Relaxed point defects in BiGaO3 (Pcca)

Each is one defect in a periodic cell, named by the atoms that it adds and removes. Nearby atoms may have rearranged, and its site needn't be the most stable one. Unless it was free, the lattice is the bulk crystal's, which may come from another functional.

Ga in place of one O atom (Bi16Ga17O47, charge -1), loosely relaxed in r2SCAN:
80
Lattice="10.8632 0 0 5.4316 0 -9.9682 5.4316 10.2833 0" pbc="T T T"
O 10.34 3.418 -9.734
O 10.343 8.849 -9.718
O 15.754 8.919 -9.648
O 15.781 3.879 -9.518
O 14.112 6.162 -9.274
O 8.528 0.977 -9.192
O 14.23 1.017 -9.194
O 8.824 6.038 -9.247
Bi 12.215 5.043 -8.983
Bi 17.599 5.109 -8.776
Bi 12.104 10.162 -8.773
Bi 17.402 10.187 -8.725
Ga 9.56 7.627 -8.589
Ga 14.746 7.787 -8.607
Ga 9.248 2.535 -8.476
Ga 14.881 2.598 -8.517
O 13.423 3.372 -7.564
O 11.023 7.035 -7.577
O 16.19 7.121 -7.477
O 5.372 1.992 -7.39
O 8.055 3.47 -7.422
O 19.173 8.375 -7.45
O 10.652 1.994 -7.317
O 13.599 8.57 -7.349
Ga 17.662 7.786 -6.513
Ga 12.162 2.587 -6.363
Ga 12.236 7.757 -6.37
Ga 6.756 2.634 -6.326
Bi 4.079 0.014 -6.149
Bi 9.5 5.221 -6.094
Bi 14.945 5.224 -6.135
Bi 15.026 10.26 -6.098
O 7.601 6.327 -5.679
O 7.634 1.173 -5.613
O 13.073 1.165 -5.605
O 13.004 6.283 -5.575
O 5.926 4.043 -5.481
O 16.846 9.013 -5.382
O 11.378 9.089 -5.433
O 11.286 3.827 -5.259
O 14.043 3.938 -4.587
O 4.916 1.219 -4.468
O 10.472 1.169 -4.492
O 8.651 3.996 -4.548
O 8.686 9.08 -4.532
O 10.321 6.334 -4.376
O 15.692 6.34 -4.417
O 14.112 9.119 -4.445
Bi 6.827 0.071 -3.893
Bi 6.77 5.283 -3.892
Ga 9.802 2.734 -3.788
Bi 12.273 5.165 -3.842
Bi 17.726 10.26 -3.845
Ga 4.144 2.672 -3.629
Ga 9.503 7.769 -3.525
Ga 14.981 7.793 -3.506
O 5.539 3.616 -2.76
O 8.464 1.979 -2.728
O 11 3.414 -2.476
O 10.876 8.55 -2.501
O 16.399 8.538 -2.532
O 2.83 2.027 -2.446
O 8.186 7.099 -2.367
O 13.663 7.107 -2.364
Ga 7.064 2.723 -1.839
Ga 12.233 2.537 -1.364
Ga 12.184 7.796 -1.379
Ga 6.703 7.73 -1.318
Bi 9.269 10.155 -1.251
Bi 3.971 5.015 -1.127
Bi 9.577 5.196 -1.142
Bi 9.408 0.03 -1.046
O 11.489 0.992 -0.655
O 7.745 4.05 -0.693
O 5.876 6.158 -0.723
O 11.551 6.253 -0.59
Ga 5.655 1.628 -0.498
O 12.97 9.155 -0.431
O 2.212 3.755 -0.248
O 7.621 8.686 -0.03

Ga in place of one O atom (Bi16Ga17O47, charge -3), loosely relaxed in r2SCAN:
80
Lattice="10.8632 0 0 5.4316 0 -9.9682 5.4316 10.2833 0" pbc="T T T"
O 13.737 1.335 -9.854
O 15.783 3.894 -9.927
O 10.429 3.958 -9.461
O 15.751 9.037 -9.48
O 10.152 9.294 -9.462
O 8.737 6.338 -9.386
O 14.176 6.277 -9.441
O 8.622 1.171 -9.34
Ga 14.456 2.836 -8.986
Bi 17.574 10.234 -8.932
Bi 6.619 0.166 -8.784
Bi 17.461 4.814 -8.752
Bi 12.183 5.277 -8.839
Ga 9.515 2.616 -8.591
Ga 9.399 7.841 -8.58
Ga 14.932 7.683 -8.502
O 13.182 3.523 -7.608
O 18.843 8.509 -7.575
O 10.78 1.79 -7.484
Ga 5.355 2.387 -7.467
O 16.296 6.955 -7.475
O 10.814 7.274 -7.52
O 8.427 3.571 -7.396
O 13.647 8.468 -7.398
Ga 12.113 2.548 -6.426
Ga 17.665 7.648 -6.426
Ga 12.233 7.767 -6.405
Bi 15.111 4.631 -6.202
Bi 4.186 0.195 -6.126
Bi 9.574 5.231 -6.095
Bi 14.988 10.141 -6.082
Ga 7.28 2.788 -6.046
O 13.017 1.115 -5.67
O 12.804 6.167 -5.737
O 7.6 6.205 -5.572
O 7.804 1.09 -5.48
O 11.27 3.787 -5.35
O 11.43 9.097 -5.4
O 16.813 8.901 -5.342
O 6.012 3.827 -5.041
O 8.622 3.743 -4.752
O 8.659 9.013 -4.602
O 14.085 3.716 -4.495
O 14.116 8.931 -4.501
O 10.394 1.049 -4.382
O 4.89 1.028 -4.17
O 10.232 6.175 -4.18
O 15.846 6.167 -4.117
Bi 12.326 5.104 -3.954
Bi 17.766 10.212 -3.903
Bi 12.29 10.23 -3.803
Ga 9.639 2.593 -3.691
Bi 6.824 5.194 -3.667
Ga 9.578 7.805 -3.597
Ga 15.067 7.695 -3.528
Ga 4.239 2.597 -3.422
O 10.974 3.377 -2.626
O 10.969 8.547 -2.588
O 8.243 2.031 -2.542
O 13.679 7.036 -2.454
O 16.34 8.605 -2.472
O 5.568 3.402 -2.364
O 8.233 7.273 -2.416
O 2.839 1.926 -2.346
Ga 12.231 7.692 -1.479
Ga 12.191 2.609 -1.426
Ga 6.787 7.811 -1.39
Bi 9.448 0.036 -1.263
Ga 6.901 2.515 -1.305
Bi 9.513 5.299 -1.313
Bi 3.997 5.165 -1.051
Bi 9.339 10.276 -1.084
O 11.399 1.079 -0.75
O 11.387 6.239 -0.781
O 6.005 6.262 -0.77
O 5.802 1.152 -0.628
O 13.017 9.072 -0.561
O 2.267 3.769 -0.336
O 7.722 3.879 -0.294
O 7.573 9.063 -0.329

Ga in place of one O atom (Bi16Ga17O47, charge +2, atomic moments summing to 0.6 μB), loosely relaxed in r2SCAN:
80
Lattice="10.8632 0 0 5.4316 0 -9.9682 5.4316 10.2833 0" pbc="T T T"
O 10.511 3.663 -9.714
O 15.81 3.767 -9.564
O 10.444 8.906 -9.598
O 15.825 8.921 -9.59
O 8.734 1.022 -9.379
O 14.145 0.998 -9.265
O 8.778 6.078 -9.329
O 14.121 6.148 -9.33
Bi 12.14 5.096 -8.913
Bi 12.243 10.221 -8.885
Bi 17.672 4.974 -8.848
Bi 17.625 10.168 -8.838
Ga 14.474 2.742 -8.721
Ga 9.312 7.739 -8.712
Ga 9.553 2.503 -8.631
Ga 14.803 7.72 -8.634
O 8.391 3.5 -7.566
O 13.172 3.477 -7.576
O 13.445 8.516 -7.604
O 18.921 8.439 -7.468
O 10.757 1.758 -7.397
O 16.104 7.091 -7.398
O 10.661 7.192 -7.38
Ga 5.224 2.416 -6.622
Ga 17.535 7.71 -6.391
Ga 12.163 7.804 -6.439
Ga 12.078 2.565 -6.34
Bi 9.651 5.434 -6.196
Bi 9.398 10.092 -6.19
Bi 14.877 5.35 -6.148
Bi 15.05 10.248 -6.072
Ga 7.614 2.975 -5.977
O 6.015 4.003 -5.671
O 13.075 1.204 -5.552
O 11.428 9.25 -5.572
O 11.336 4.025 -5.48
O 7.64 6.389 -5.539
O 13.025 6.44 -5.53
O 7.887 1.258 -5.389
O 16.891 9.133 -5.431
O 4.925 1.491 -4.854
O 8.613 3.883 -4.623
O 10.46 1.26 -4.483
O 14.146 4.091 -4.476
O 15.799 6.464 -4.48
O 10.348 6.387 -4.396
O 8.801 9.218 -4.372
O 14.066 9.194 -4.342
Bi 6.805 0.112 -3.917
Bi 12.242 5.166 -3.855
Bi 12.277 0.1 -3.813
Bi 6.792 5.348 -3.844
Ga 4.052 2.635 -3.644
Ga 9.498 2.572 -3.579
Ga 9.51 7.748 -3.49
Ga 14.888 7.767 -3.5
O 2.669 1.927 -2.615
O 8.001 7.07 -2.622
O 8.133 1.894 -2.505
O 5.435 3.271 -2.529
O 10.818 3.373 -2.489
O 13.567 6.966 -2.472
O 10.869 8.446 -2.399
O 16.223 8.548 -2.442
Ga 12.164 2.542 -1.453
Ga 6.731 2.543 -1.388
Ga 12.209 7.644 -1.356
Ga 6.68 7.731 -1.405
Bi 4.049 4.989 -1.181
Bi 9.543 5.061 -1.1
Bi 9.538 10.188 -1.146
Bi 14.93 10.219 -1.111
O 6.014 6.088 -0.863
O 6.06 0.959 -0.669
O 11.447 0.994 -0.745
O 11.443 6.129 -0.606
O 2.242 3.726 -0.394
O 7.711 8.912 -0.411
O 7.773 3.668 -0.278
O 13.201 8.768 -0.246

Ga in place of one O atom (Bi16Ga17O47, charge +4, atomic moments summing to 0.7 μB), loosely relaxed in r2SCAN:
80
Lattice="10.8632 0 0 5.4316 0 -9.9682 5.4316 10.2833 0" pbc="T T T"
O 15.884 3.649 -9.675
O 15.865 8.917 -9.676
O 10.441 3.822 -9.595
O 10.466 8.914 -9.582
O 14.17 0.942 -9.28
O 8.765 1.009 -9.34
O 8.706 6.102 -9.246
O 14.177 6.155 -9.222
Ga 14.406 2.727 -9.033
Bi 17.597 10.175 -8.851
Bi 12.216 10.277 -8.89
Bi 17.66 4.974 -8.792
Bi 12.105 5.18 -8.841
Ga 9.313 7.763 -8.699
Ga 14.698 7.868 -8.721
Ga 9.528 2.541 -8.62
O 10.922 1.856 -7.558
O 8.26 3.416 -7.551
O 13.419 8.621 -7.556
O 10.751 7.058 -7.49
O 18.988 8.494 -7.411
O 13.807 3.194 -7.318
O 16.044 7.346 -7.348
Ga 12.131 7.814 -6.465
Ga 12.175 2.539 -6.395
Bi 14.976 5.68 -6.285
Ga 17.591 7.815 -6.347
Bi 9.603 5.348 -6.188
Bi 9.435 10.079 -6.158
Bi 15.016 10.265 -6.073
Ga 15.244 2.726 -5.968
Ga 7.49 2.896 -5.957
O 5.922 3.867 -5.769
O 11.45 4.064 -5.651
O 7.603 1.119 -5.637
O 7.547 6.321 -5.623
O 13.078 6.485 -5.579
O 13.081 1.173 -5.539
O 11.297 9.048 -5.396
O 16.827 9.142 -5.353
O 8.565 3.82 -4.68
O 14.278 3.824 -4.651
O 10.408 1.318 -4.512
O 4.83 1.412 -4.53
O 15.779 6.454 -4.442
O 8.666 9.112 -4.417
O 14.095 9.2 -4.397
O 10.335 6.25 -4.342
Bi 12.323 5.13 -3.969
Bi 6.784 0.058 -3.904
Bi 6.768 5.332 -3.876
Bi 12.255 0.115 -3.803
Ga 9.519 2.624 -3.549
Ga 9.534 7.73 -3.531
Ga 14.895 7.8 -3.489
Ga 4.035 2.639 -3.324
O 8.042 7.001 -2.579
O 8.151 1.937 -2.503
O 10.833 3.499 -2.529
O 13.542 7.016 -2.489
O 2.595 1.996 -2.434
O 5.455 3.407 -2.406
O 10.858 8.476 -2.435
O 16.267 8.511 -2.414
Ga 6.758 2.545 -1.396
Ga 6.736 7.729 -1.374
Ga 12.178 7.681 -1.359
Ga 12.036 2.638 -1.335
Bi 9.519 10.227 -1.155
Bi 4 5.074 -1.087
Bi 9.575 5.155 -1.098
Bi 14.92 10.144 -1.121
O 11.415 0.987 -0.761
O 6.054 0.978 -0.687
O 6.028 6.156 -0.656
O 11.46 6.121 -0.625
O 2.26 3.764 -0.323
O 7.761 8.875 -0.302
O 7.727 3.642 -0.19
O 13.217 8.743 -0.215

Ga in place of one O atom (Bi16Ga17O47, charge -2, atomic moments summing to 0.6 μB), loosely relaxed in r2SCAN:
80
Lattice="10.8632 0 0 5.4316 0 -9.9682 5.4316 10.2833 0" pbc="T T T"
O 13.749 1.327 -9.818
O 15.791 3.906 -9.828
O 10.435 3.938 -9.481
O 15.745 9.049 -9.502
O 10.185 9.25 -9.473
O 8.625 1.177 -9.354
O 8.716 6.304 -9.37
O 14.17 6.277 -9.419
Ga 14.423 2.846 -8.939
Bi 17.574 10.241 -8.93
Bi 6.655 0.09 -8.801
Bi 17.501 4.961 -8.796
Bi 12.168 5.281 -8.834
Ga 9.521 2.611 -8.582
Ga 9.414 7.813 -8.587
Ga 14.922 7.706 -8.52
O 13.183 3.549 -7.584
O 10.796 1.787 -7.485
Ga 5.357 2.369 -7.475
O 16.311 6.992 -7.489
O 10.826 7.255 -7.51
O 18.909 8.522 -7.525
O 8.426 3.573 -7.404
O 13.626 8.486 -7.42
Ga 12.131 2.542 -6.413
Ga 12.249 7.749 -6.393
Ga 17.68 7.671 -6.408
Bi 15.122 4.803 -6.199
Bi 4.155 0.052 -6.111
Ga 7.272 2.795 -6.067
Bi 9.569 5.216 -6.089
Bi 14.988 10.157 -6.078
O 13.024 1.09 -5.671
O 12.858 6.161 -5.722
O 7.594 6.203 -5.579
O 7.802 1.102 -5.469
O 11.423 9.071 -5.395
O 11.257 3.761 -5.332
O 16.814 8.92 -5.345
O 5.978 3.832 -5.077
O 8.597 3.75 -4.738
O 14.097 3.728 -4.589
O 8.665 8.991 -4.593
O 14.098 8.936 -4.509
O 10.391 1.053 -4.367
O 4.892 1.046 -4.245
O 10.261 6.166 -4.183
O 15.825 6.177 -4.195
Bi 12.325 5.078 -3.951
Bi 17.744 10.229 -3.891
Bi 12.284 10.246 -3.812
Ga 9.625 2.599 -3.677
Bi 6.811 5.184 -3.688
Ga 9.586 7.776 -3.573
Ga 4.231 2.608 -3.488
Ga 15.04 7.691 -3.535
O 10.939 3.384 -2.584
O 10.957 8.539 -2.558
O 8.231 2.017 -2.534
O 13.666 7.017 -2.455
O 16.329 8.592 -2.492
O 2.824 1.968 -2.393
O 5.552 3.394 -2.387
O 8.22 7.235 -2.427
Ga 12.236 7.695 -1.47
Ga 12.198 2.613 -1.42
Ga 6.776 7.799 -1.413
Ga 6.89 2.523 -1.312
Bi 9.513 5.261 -1.269
Bi 9.454 0.043 -1.24
Bi 3.925 0.01 -1.102
Bi 4.011 5.136 -1.065
O 5.99 6.265 -0.763
O 11.402 1.097 -0.707
O 11.398 6.248 -0.713
O 5.818 1.146 -0.628
O 13.04 9.055 -0.536
O 7.583 9.054 -0.359
O 2.247 3.807 -0.344
O 7.726 3.874 -0.291

Ga in place of one Bi atom (Bi15Ga17O48, charge -2), loosely relaxed in r2SCAN:
80
Lattice="10.8632 0 0 5.4316 0 -9.9682 5.4316 10.2833 0" pbc="T T T"
O 10.441 8.674 -9.798
O 10.348 3.783 -9.535
O 15.778 3.773 -9.547
O 15.851 8.914 -9.537
O 8.67 1.005 -9.315
O 14.235 0.974 -9.29
O 8.72 6.127 -9.304
O 14.159 6.114 -9.313
Bi 12.208 5.021 -8.855
Bi 17.637 5.018 -8.859
Bi 17.676 10.205 -8.904
Ga 12.268 10.267 -8.865
Ga 9.36 2.533 -8.579
Ga 9.472 7.681 -8.602
Ga 14.844 7.681 -8.59
Ga 14.792 2.572 -8.539
O 13.316 3.307 -7.639
O 18.949 8.465 -7.617
O 7.996 3.31 -7.545
O 16.283 6.946 -7.497
O 10.685 1.888 -7.416
O 10.77 7.068 -7.369
O 13.739 8.338 -7.288
O 5.086 2.166 -7.146
Ga 17.61 7.781 -6.478
Ga 12.07 2.588 -6.391
Ga 12.203 7.819 -6.414
Ga 6.694 2.653 -6.349
Bi 4.264 0.122 -6.185
Bi 9.405 0.115 -6.156
Bi 9.523 5.286 -6.061
Bi 14.975 5.273 -6.108
O 16.817 9.265 -5.713
O 13.124 1.324 -5.561
O 11.4 4.105 -5.561
O 6.036 4.203 -5.541
O 7.616 1.383 -5.371
O 13.049 6.449 -5.435
O 7.676 6.559 -5.426
O 11.447 9.19 -5.432
O 10.391 1.397 -4.611
O 4.956 1.297 -4.47
O 15.787 6.517 -4.538
O 8.711 9.241 -4.484
O 8.693 4.144 -4.355
O 14.152 4.112 -4.403
O 10.339 6.45 -4.445
O 14.163 9.316 -4.332
Bi 12.262 0.09 -4.004
Bi 12.248 5.25 -3.857
Bi 6.802 0.109 -3.765
Bi 6.818 5.357 -3.827
Ga 4.017 2.618 -3.594
Ga 9.434 2.615 -3.606
Ga 9.407 7.801 -3.562
Ga 14.877 7.803 -3.565
O 2.607 1.884 -2.625
O 8.043 1.911 -2.572
O 13.49 7.036 -2.567
O 8.02 7.117 -2.502
O 16.269 8.481 -2.497
O 5.321 3.332 -2.427
O 10.736 3.266 -2.395
O 10.763 8.456 -2.43
Ga 6.695 2.544 -1.427
Ga 12.145 2.481 -1.426
Ga 12.13 7.701 -1.413
Ga 6.638 7.773 -1.241
Bi 4.066 5.036 -1.115
Bi 9.495 5.031 -1.13
Bi 15.077 10.18 -1.107
Bi 9.373 10.142 -1.032
O 11.557 0.913 -0.661
O 5.973 1.034 -0.658
O 6.019 6.098 -0.708
O 11.436 6.147 -0.671
O 13.08 3.756 -0.45
O 13.087 8.968 -0.482
O 7.653 3.778 -0.434
O 7.74 8.834 -0.195

Bi in place of one O atom (Bi17Ga16O47, charge +1), loosely relaxed in r2SCAN:
80
Lattice="10.8632 0 0 5.4316 0 -9.9682 5.4316 10.2833 0" pbc="T T T"
O 10.468 3.728 -9.654
O 15.743 3.728 -9.586
O 10.413 8.924 -9.605
O 15.823 8.938 -9.522
O 14.069 1.05 -9.45
O 8.71 1.055 -9.352
O 8.741 6.082 -9.363
O 14.131 6.13 -9.354
Ga 14.18 2.835 -8.994
Bi 12.061 5.181 -8.889
Bi 12.265 10.121 -8.87
Bi 17.647 4.973 -8.833
Bi 17.635 10.154 -8.848
Ga 9.299 7.734 -8.733
Ga 9.511 2.541 -8.596
Ga 14.855 7.661 -8.597
O 13.026 3.461 -7.666
O 13.483 8.424 -7.572
O 18.836 8.375 -7.567
O 8.432 3.578 -7.483
O 10.721 1.731 -7.401
O 16.185 6.969 -7.432
O 10.661 7.194 -7.397
Bi 5.225 2.139 -7.124
Ga 12.176 7.748 -6.417
Ga 17.52 7.698 -6.37
Ga 12.024 2.552 -6.332
Bi 14.963 5.187 -6.179
Bi 9.578 0.021 -6.091
Bi 9.586 5.467 -6.099
Bi 9.364 9.966 -6.084
Ga 7.506 3.042 -5.951
O 13.096 1.258 -5.52
O 11.311 4.043 -5.485
O 6.124 4.258 -5.498
O 13.035 6.379 -5.539
O 11.45 9.187 -5.521
O 16.904 9.201 -5.509
O 7.846 1.308 -5.387
O 7.716 6.595 -5.333
O 4.96 1.436 -4.872
O 10.457 1.347 -4.586
O 8.594 3.927 -4.578
O 14.163 4.045 -4.483
O 15.8 6.477 -4.541
O 10.39 6.426 -4.337
O 14.111 9.241 -4.301
O 8.826 9.35 -4.017
Bi 6.798 0.122 -3.912
Bi 12.282 5.162 -3.883
Bi 12.249 0.136 -3.815
Bi 6.742 5.383 -3.787
Ga 4.063 2.576 -3.685
Ga 9.517 2.606 -3.604
Ga 14.922 7.768 -3.54
Ga 9.545 7.768 -3.396
O 2.716 1.893 -2.575
O 5.441 3.251 -2.567
O 8.189 1.887 -2.498
O 10.874 3.328 -2.517
O 13.638 6.957 -2.464
O 16.331 8.49 -2.52
O 8.198 6.977 -2.4
O 10.95 8.479 -2.368
Ga 6.737 2.513 -1.458
Ga 12.178 2.513 -1.438
Ga 12.267 7.637 -1.371
Ga 6.742 7.699 -1.423
Bi 4.016 4.976 -1.18
Bi 9.55 5.117 -1.155
Bi 14.95 10.218 -1.158
Bi 9.532 10.202 -1.124
O 5.946 6.133 -0.822
O 6.043 0.984 -0.668
O 11.446 0.996 -0.682
O 11.456 6.135 -0.624
O 2.232 3.7 -0.359
O 7.673 3.755 -0.378
O 7.74 8.885 -0.433
O 13.221 8.801 -0.289

Bi in place of one O atom (Bi17Ga16O47, charge +3), loosely relaxed in r2SCAN:
80
Lattice="10.8632 0 0 5.4316 0 -9.9682 5.4316 10.2833 0" pbc="T T T"
O 10.489 3.676 -9.731
O 10.462 8.86 -9.642
O 15.816 8.958 -9.53
O 8.706 1.038 -9.368
O 15.729 3.787 -9.426
O 8.806 6.064 -9.308
O 14.082 6.179 -9.314
O 14.165 1.037 -9.208
Ga 14.149 2.866 -8.956
Bi 12.024 5.208 -8.955
Bi 12.259 10.175 -8.883
Bi 17.737 5.031 -8.774
Bi 17.593 10.185 -8.799
Ga 9.277 7.763 -8.73
Ga 9.528 2.525 -8.629
Ga 14.812 7.721 -8.596
O 13.012 3.557 -7.648
O 8.423 3.516 -7.497
O 13.472 8.514 -7.54
O 10.742 1.75 -7.415
O 16.135 7.059 -7.408
O 10.649 7.227 -7.372
O 18.924 8.42 -7.41
Bi 5.204 2.351 -6.906
Ga 12.054 2.571 -6.352
Ga 12.169 7.798 -6.409
Ga 17.506 7.697 -6.34
Bi 14.86 5.326 -6.145
Bi 9.665 5.468 -6.141
Bi 9.34 9.964 -6.126
Bi 15.015 10.255 -6.073
Ga 7.743 3.013 -5.858
O 6.127 3.987 -5.777
O 13.047 1.2 -5.567
O 12.989 6.371 -5.56
O 7.65 6.394 -5.497
O 11.374 9.181 -5.494
O 7.808 1.238 -5.443
O 11.302 3.974 -5.404
O 16.856 9.136 -5.413
O 4.918 1.433 -4.832
O 8.658 3.923 -4.495
O 14.146 4.068 -4.486
O 15.802 6.463 -4.477
O 10.395 1.25 -4.436
O 14.022 9.158 -4.386
O 10.364 6.381 -4.333
O 8.747 9.166 -4.314
Bi 6.793 0.106 -3.911
Bi 12.224 0.124 -3.807
Bi 12.25 5.136 -3.839
Bi 6.807 5.41 -3.765
Ga 4.039 2.609 -3.66
Ga 9.548 2.6 -3.479
Ga 14.894 7.782 -3.508
Ga 9.514 7.728 -3.428
O 2.698 1.938 -2.559
O 5.421 3.285 -2.571
O 7.98 7.037 -2.588
O 8.151 1.89 -2.463
O 16.234 8.614 -2.488
O 10.862 3.387 -2.403
O 13.6 6.993 -2.435
O 10.858 8.438 -2.335
Ga 6.687 2.543 -1.437
Ga 12.199 2.525 -1.39
Ga 6.625 7.772 -1.395
Ga 12.236 7.661 -1.328
Bi 3.995 4.956 -1.21
Bi 9.533 10.197 -1.122
Bi 14.917 10.236 -1.086
Bi 9.6 5.127 -1.041
O 5.947 6.095 -0.967
O 11.436 0.987 -0.712
O 6.068 0.973 -0.642
O 11.494 6.144 -0.547
O 7.688 3.749 -0.37
O 7.736 8.881 -0.418
O 2.237 3.701 -0.29
O 13.215 8.755 -0.169

Bi in place of one O atom (Bi17Ga16O47, charge +5), loosely relaxed in r2SCAN:
80
Lattice="10.8632 0 0 5.4316 0 -9.9682 5.4316 10.2833 0" pbc="T T T"
O 10.435 8.92 -9.659
O 15.865 3.693 -9.63
O 10.452 3.803 -9.617
O 15.827 9.019 -9.564
O 8.662 1.057 -9.37
O 14.193 1.011 -9.341
O 14.162 6.171 -9.258
Ga 14.319 2.812 -9.151
O 8.745 6.096 -9.227
Bi 12.094 5.171 -8.913
Ga 9.134 7.85 -8.885
Bi 12.174 10.266 -8.899
Bi 17.585 10.27 -8.858
Bi 17.642 5.006 -8.775
Ga 9.415 2.597 -8.666
Ga 14.66 7.882 -8.714
O 13.451 3.357 -7.564
O 13.369 8.633 -7.558
O 10.726 1.824 -7.534
O 8.244 3.506 -7.503
O 18.818 8.473 -7.512
O 15.936 7.313 -7.303
O 10.463 7.57 -7.194
Ga 12.039 2.559 -6.493
Ga 12.213 7.813 -6.381
Ga 17.517 7.751 -6.359
Bi 14.977 5.591 -6.313
Bi 9.603 9.445 -6.295
Bi 15.165 2.316 -6.09
Bi 9.593 5.387 -6.143
Bi 14.984 10.261 -6.09
Ga 7.575 2.902 -5.896
O 13.162 1.265 -5.731
O 7.519 6.256 -5.686
O 13.022 6.306 -5.733
O 7.556 1.109 -5.623
O 6.01 3.838 -5.536
O 11.346 3.962 -5.533
O 16.864 9.188 -5.441
O 11.416 8.939 -5.172
O 14.291 3.71 -4.682
O 8.661 3.856 -4.665
O 8.642 8.812 -4.553
O 10.437 1.249 -4.471
O 15.762 6.401 -4.464
O 14.108 9.128 -4.434
O 4.827 1.237 -4.267
O 10.371 6.188 -4.249
Bi 12.296 5.025 -3.951
Bi 12.354 0.127 -3.939
Bi 6.737 5.243 -3.892
Bi 6.843 0.054 -3.798
Ga 9.629 2.651 -3.557
Ga 14.999 7.821 -3.491
Ga 9.619 7.695 -3.432
Ga 4.1 2.645 -3.247
O 8.246 2.013 -2.482
O 5.53 3.504 -2.457
O 10.953 3.51 -2.544
O 16.425 8.592 -2.531
O 2.669 2.02 -2.353
O 8.22 7.02 -2.381
O 13.697 7.056 -2.406
O 10.93 8.518 -2.387
Ga 6.783 2.576 -1.452
Ga 6.777 7.749 -1.39
Ga 12.263 7.684 -1.377
Ga 12.098 2.638 -1.299
Bi 14.955 10.219 -1.181
Bi 3.993 5.098 -1.096
Bi 9.59 5.244 -1.127
Bi 9.487 10.251 -1.126
O 11.418 0.992 -0.795
O 6.042 1.029 -0.743
O 5.97 6.2 -0.723
O 11.508 6.155 -0.633
O 7.688 3.777 -0.309
O 7.751 8.878 -0.253
O 2.278 3.734 -0.215
O 13.217 8.78 -0.2

Bi in place of one O atom (Bi17Ga16O47, charge -1), loosely relaxed in r2SCAN:
80
Lattice="10.8632 0 0 5.4316 0 -9.9682 5.4316 10.2833 0" pbc="T T T"
O 15.746 3.925 -9.872
O 13.857 1.244 -9.686
O 10.418 3.926 -9.495
O 15.771 9.043 -9.527
O 10.266 9.13 -9.53
O 8.666 1.162 -9.356
O 14.168 6.266 -9.439
O 8.703 6.253 -9.33
Ga 14.31 2.941 -9.087
Bi 12.138 5.319 -8.86
Bi 12.181 10.25 -8.865
Bi 17.585 10.245 -8.891
Bi 17.5 4.983 -8.841
Ga 9.518 2.608 -8.555
Ga 14.926 7.71 -8.56
Ga 9.41 7.782 -8.587
O 13.21 3.574 -7.635
O 10.837 1.809 -7.489
Bi 5.382 2.33 -7.469
O 16.298 7.01 -7.489
O 10.84 7.238 -7.477
O 13.616 8.472 -7.452
O 18.932 8.509 -7.506
O 8.458 3.561 -7.331
Ga 12.175 2.576 -6.429
Ga 12.289 7.743 -6.358
Ga 17.666 7.693 -6.401
Bi 15.072 4.946 -6.121
Bi 9.594 5.27 -6.096
Bi 9.541 10.23 -6.058
Bi 14.99 10.19 -6.103
Ga 7.407 2.889 -5.885
O 12.96 6.164 -5.683
O 13.033 1.118 -5.649
O 7.576 6.224 -5.565
O 7.76 1.112 -5.457
O 11.288 3.826 -5.383
O 16.8 8.975 -5.379
O 11.392 8.995 -5.323
O 5.991 3.864 -5.062
O 8.638 3.811 -4.647
O 14.082 3.771 -4.595
O 14.071 8.93 -4.581
O 8.6 8.976 -4.526
O 10.341 1.066 -4.366
O 15.776 6.21 -4.274
O 4.882 0.998 -4.198
O 10.302 6.209 -4.198
Bi 12.307 5.075 -3.91
Bi 17.705 10.278 -3.874
Bi 12.293 10.235 -3.799
Bi 6.796 5.265 -3.691
Ga 9.608 2.589 -3.608
Ga 14.999 7.72 -3.559
Ga 9.602 7.797 -3.554
Ga 4.206 2.598 -3.544
O 10.952 3.376 -2.587
O 8.183 2.009 -2.521
O 13.631 7.055 -2.477
O 8.206 7.197 -2.461
O 10.918 8.564 -2.479
O 16.319 8.575 -2.528
O 2.794 1.969 -2.448
O 5.453 3.423 -2.395
Ga 6.79 2.565 -1.394
Ga 12.194 2.573 -1.42
Ga 12.233 7.719 -1.439
Ga 6.766 7.792 -1.45
Bi 9.51 5.303 -1.309
Bi 9.452 -0.001 -1.2
Bi 3.993 0.024 -1.134
Bi 3.994 5.114 -1.072
O 11.443 1.013 -0.764
O 5.968 6.267 -0.779
O 11.408 6.242 -0.715
O 5.892 1.122 -0.645
O 2.238 3.789 -0.353
O 7.664 3.875 -0.367
O 7.671 8.993 -0.418
O 13.082 9.005 -0.449
